Relaxed structures: Fm-3m CsF(100) on P63mc InN(11-20)

2 cells of CsF(100) on 1 of InN(11-20), with [010] along [0001]; the film is strained by +3.0% and −3.8% in the plane and +0.6% along its normal. The learned potential PET-MAD placed the film on the substrate, for up to three pairs of terminations. DFT then relaxed up to 6 Å on each side of the interface, with the rest of the substrate held and the rest of the film rigid, and the same atoms of each slab alone.

The interface (14 Cs, 14 F, 26 In and 26 N atoms), relaxed in r2SCAN+rVV10:
80
Lattice="5.723 0 0 0 6.1322 0 0 0 56" pbc="T T F"
N 0.712 1.997 7.008
N 3.573 4.13 7.012
In 2.737 2.245 7.258
In 5.599 3.882 7.261
In 0.01 0.993 8.761
N 3.57 1.031 8.806
N 0.709 5.1 8.807
In 2.872 5.137 8.763
N 0.695 2.032 10.562
In 2.865 2.053 10.6
In 0.003 4.077 10.601
N 3.556 4.099 10.563
In 0.011 1.022 12.342
N 3.566 1.022 12.342
N 0.705 5.11 12.342
In 2.872 5.11 12.342
N 0.705 2.044 14.112
In 2.872 2.044 14.112
In 0.011 4.088 14.112
N 3.566 4.088 14.112
In 0.011 1.022 15.882
N 3.566 1.022 15.882
N 0.705 5.11 15.882
In 2.872 5.11 15.882
N 0.705 2.044 17.652
In 2.872 2.044 17.652
In 0.011 4.088 17.652
N 3.566 4.088 17.652
In 0.011 1.022 19.423
N 3.566 1.022 19.423
N 0.705 5.11 19.423
In 2.872 5.11 19.423
N 0.705 2.044 21.193
In 2.872 2.044 21.193
In 0.011 4.088 21.193
N 3.566 4.088 21.193
In 0.011 1.022 22.963
N 3.566 1.022 22.963
N 0.705 5.11 22.963
In 2.872 5.11 22.963
N 0.707 2.042 24.725
In 2.875 2.045 24.727
In 0.013 4.086 24.727
N 3.569 4.088 24.724
In 0.02 1.021 26.513
N 3.578 1.008 26.514
N 0.717 5.12 26.515
In 2.882 5.107 26.514
In 2.795 2.151 28.144
In 5.656 3.975 28.144
N 0.712 2.03 28.248
N 3.574 4.097 28.248
F 3.107 1.595 30.368
F 0.245 4.521 30.372
Cs 0.183 1.348 30.884
Cs 3.044 4.767 30.887
Cs 3.16 1.5 33.831
Cs 0.298 4.533 33.823
F 0.309 1.487 33.97
F 3.17 4.531 33.969
Cs 0.304 1.476 36.859
F 3.166 1.476 36.859
F 0.304 4.542 36.859
Cs 3.166 4.542 36.859
F 0.304 1.476 39.852
Cs 3.166 1.476 39.852
Cs 0.304 4.542 39.852
F 3.166 4.542 39.852
Cs 0.304 1.476 42.844
F 3.166 1.476 42.844
F 0.304 4.542 42.844
Cs 3.166 4.542 42.844
Cs 3.172 1.484 45.844
Cs 0.311 4.55 45.844
F 0.307 1.479 45.916
F 3.169 4.545 45.916
F 3.162 1.475 48.753
F 0.301 4.541 48.753
Cs 0.303 1.477 48.872
Cs 3.164 4.543 48.872

The strained slab of Fm-3m CsF(100) alone (14 Cs and 14 F atoms), relaxed in r2SCAN+rVV10:
28
Lattice="5.723 0 0 0 6.1322 0 0 0 32" pbc="T T F"
Cs 0.344 1.447 6.96
Cs 3.2 4.497 6.97
F 3.204 1.423 7.088
F 0.338 4.519 7.089
F 0.343 1.473 9.932
F 3.193 4.488 9.939
Cs 3.206 1.431 10.016
Cs 0.338 4.525 10.017
Cs 0.346 1.438 13.027
F 3.207 1.438 13.027
F 0.346 4.504 13.027
Cs 3.207 4.504 13.027
F 0.346 1.438 16.019
Cs 3.207 1.438 16.019
Cs 0.346 4.504 16.019
F 3.207 4.504 16.019
Cs 0.346 1.438 19.011
F 3.207 1.438 19.011
F 0.346 4.504 19.011
Cs 3.207 4.504 19.011
Cs 3.214 1.446 22.011
Cs 0.352 4.512 22.011
F 0.349 1.44 22.084
F 3.211 4.506 22.084
F 3.204 1.436 24.92
F 0.342 4.502 24.92
Cs 0.344 1.439 25.04
Cs 3.206 4.505 25.04
